Relaxed crystal structures

Ca3Hf2O7 (Cmc21), relaxed in r2SCAN:
{"group": "Cmc2_1", "cell": {"a": 19.792, "b": 5.602, "c": 5.757}, "sites": [["Ca", "4a", 0, 0.2396, 0.05], ["Ca", "8b", 0.1927, 0.2419, 0.9448], ["Hf", "8b", 0.1012, 0.749, -0.0016], ["O", "4a", 0, 0.3533, 0.462], ["O", "8b", 0.1219, 0.4485, 0.2019], ["O", "8b", 0.0796, 0.0527, 0.8019], ["O", "8b", 0.2008, 0.1537, 0.5419]]}

HfO(OH)2 (P21/c), relaxed in r2SCAN:
{"group": "P2_1/c", "cell": {"a": 7.585, "b": 5.359, "c": 5.19, "beta": 92.8}, "sites": [["Hf", "4e", 0.3538, 0.0344, 0.2341], ["O", "4e", 0.4663, 0.762, 0.4957], ["O", "4e", 0.2337, 0.3617, 0.3671], ["O", "4e", 0.1153, 0.8742, 0.2669], ["H", "4e", 0.1067, 0.3864, 0.3237], ["H", "4e", 0.0988, 0.7968, 0.434]]}

Li2HfO3 (C2/c), relaxed in r2SCAN:
{"group": "C2/c", "cell": {"a": 5.364, "b": 8.967, "c": 5.36, "beta": 112.31}, "sites": [["Hf", "4e", 0, 0.0912, 0.25], ["Li", "4e", 0, 0.4249, 0.25], ["Li", "4e", 0, 0.7406, 0.25], ["O", "4d", 0.25, 0.25, 0.5], ["O", "8f", 0.2702, 0.5757, 0.4863]]}

SrHfO3 (Pnma), relaxed in r2SCAN:
{"group": "Pnma", "cell": {"a": 5.798, "b": 8.165, "c": 5.768}, "sites": [["Sr", "4c", 0.0264, 0.25, 0.4943], ["Hf", "4a", 0, 0, 0], ["O", "4c", 0.4849, 0.25, 0.5693], ["O", "8d", 0.2176, 0.5364, 0.7175]]}

Ca2HfSnO6 (P21/c), relaxed in r2SCAN:
{"group": "P2_1/n", "cell": {"a": 5.535, "b": 5.707, "c": 7.935, "beta": 90.15}, "sites": [["Ca", "4e", 0.9867, 0.051, 0.251], ["Hf", "2c", 0, 0.5, 0], ["Sn", "2b", 0.5, 0, 0], ["O", "4e", 0.1022, 0.4629, 0.251], ["O", "4e", 0.6979, 0.2977, 0.053], ["O", "4e", 0.7003, 0.2983, 0.4455]]}

Ca2HfGeO6 (P21/c), relaxed in r2SCAN:
{"group": "P2_1/n", "cell": {"a": 5.418, "b": 5.511, "c": 7.714, "beta": 90.28}, "sites": [["Ca", "4e", 0.99, 0.0422, 0.251], ["Hf", "2c", 0, 0.5, 0], ["Ge", "2b", 0.5, 0, 0], ["O", "4e", 0.0815, 0.4781, 0.2612], ["O", "4e", 0.6966, 0.2806, 0.0432], ["O", "4e", 0.7197, 0.3006, 0.4576]]}

Ca4Hf3GeO12 (P-1), relaxed in r2SCAN:
{"group": "P-1", "cell": {"a": 5.486, "b": 5.627, "c": 7.861, "alpha": 89.45, "beta": 90.11, "gamma": 89.94}, "sites": [["Ca", "2i", 0.9885, 0.0434, 0.2403], ["Ca", "2i", 0.5091, 0.5509, 0.2411], ["Ge", "1d", 0.5, 0, 0], ["Hf", "1c", 0, 0.5, 0], ["Hf", "1f", 0.5, 0, 0.5], ["Hf", "1g", 0, 0.5, 0.5], ["O", "2i", 0.0966, 0.4652, 0.2489], ["O", "2i", 0.411, 0.9723, 0.2371], ["O", "2i", 0.7012, 0.2762, 0.0453], ["O", "2i", 0.777, 0.7964, 0.0462], ["O", "2i", 0.6896, 0.3073, 0.4502], ["O", "2i", 0.8092, 0.8078, 0.4468]]}

Ca2HfGeO6 (Cmc21), relaxed in r2SCAN:
{"group": "Cmc2_1", "cell": {"a": 8.953, "b": 10.94, "c": 5.214}, "sites": [["Ca", "8b", 0.3115, 0.1039, 0.75], ["Hf", "4a", 0, 0.0891, 0.1942], ["Ge", "4a", 0, 0.2934, 0.792], ["O", "8b", 0.1421, 0.9777, -0.0279], ["O", "8b", 0.1444, 0.2236, -0.0244], ["O", "4a", 0, 0.2707, 0.4598], ["O", "4a", 0, 0.4465, 0.8911]]}

Ca2HfGeO6 (R3), relaxed in r2SCAN:
{"group": "R3", "cell": {"a": 5.364, "c": 15.056}, "sites": [["Ca", "3a", 0, 0, 0.358], ["Ca", "3a", 0, 0, 0.6314], ["Hf", "3a", 0, 0, 0.1482], ["Ge", "3a", 0, 0, 0.8419], ["O", "9b", 0.3375, 0.0665, 0.239], ["O", "9b", 0.3719, 0.3114, 0.0914]]}
